Relaxed surfaces of BaSrTi2O6 (Fm-3m)

Miller indices refer to the conventional cell with roughly a = 7.9 Å. A slab's termination, or an adsorbate's site, needn't be the most stable one. Unless it was free, the lattice is the bulk crystal's, which may come from another functional.

A (100) slab (3 Ba, 18 O, 3 Sr and 6 Ti atoms), relaxed in r2SCAN with the first 16 atoms held:
30
Lattice="5.6022 0 0 0 5.6022 0 0 0 27.6841" pbc="T T F"
Ti 2.801 0 11.861
O 1.401 1.401 11.861
O 4.202 1.401 11.861
Ti 0 2.801 11.861
O 1.401 4.202 11.861
O 4.202 4.202 11.861
Ba 0 0 13.842
O 2.801 0 13.842
O 0 2.801 13.842
Sr 2.801 2.801 13.842
Ti 2.801 0 15.823
O 1.401 1.401 15.823
O 4.202 1.401 15.823
Ti 0 2.801 15.823
O 1.401 4.202 15.823
O 4.202 4.202 15.823
O 1.433 4.464 7.852
O 4.169 4.464 7.852
Ti 2.801 5.454 7.935
O 2.801 0.202 9.767
Ba 2.801 2.847 9.898
Sr 0 5.373 9.896
O 0 2.756 10.022
O 0 2.756 17.662
Ba 2.801 2.847 17.786
Sr 0 5.373 17.788
O 2.801 0.202 17.917
Ti 2.801 5.454 19.75
O 1.433 4.464 19.832
O 4.169 4.464 19.832

A (100) slab (5 Ba, 30 O, 5 Sr and 10 Ti atoms), relaxed in r2SCAN with the first 20 atoms held:
50
Lattice="5.6022 0 0 0 5.6022 0 0 0 33.6262" pbc="T T F"
Sr 0 0 13.842
O 2.801 0 13.842
O 0 2.801 13.842
Ba 2.801 2.801 13.842
Ti 2.801 0 15.823
O 1.401 1.401 15.823
O 4.202 1.401 15.823
Ti 0 2.801 15.823
O 1.401 4.202 15.823
O 4.202 4.202 15.823
Ba 0 0 17.803
O 2.801 0 17.803
O 0 2.801 17.803
Sr 2.801 2.801 17.803
Ti 2.801 0 19.784
O 1.401 1.401 19.784
O 4.202 1.401 19.784
Ti 0 2.801 19.784
O 1.401 4.202 19.784
O 4.202 4.202 19.784
O 1.414 1.414 7.949
O 4.188 1.414 7.949
O 1.414 4.188 7.949
O 4.188 4.188 7.949
Ti 2.801 0 8.045
Ti 0 2.801 8.045
Sr 2.801 2.801 9.715
Ba 0 0 9.826
O 2.801 0 9.89
O 0 2.801 9.89
Ti 2.801 0 11.898
O 1.396 1.396 11.883
O 4.206 1.396 11.883
Ti 0 2.801 11.898
O 1.396 4.206 11.883
O 4.206 4.206 11.883
Sr 0 0 21.716
O 2.801 0 21.747
O 0 2.801 21.747
Ba 2.801 2.801 21.715
Ti 2.801 0 23.784
O 1.398 1.398 23.754
O 4.204 1.398 23.754
Ti 0 2.801 23.784
O 1.398 4.204 23.754
O 4.204 4.204 23.754
Sr 2.801 2.801 25.408
Ba 0 0 25.692
O 2.801 0 25.682
O 0 2.801 25.682
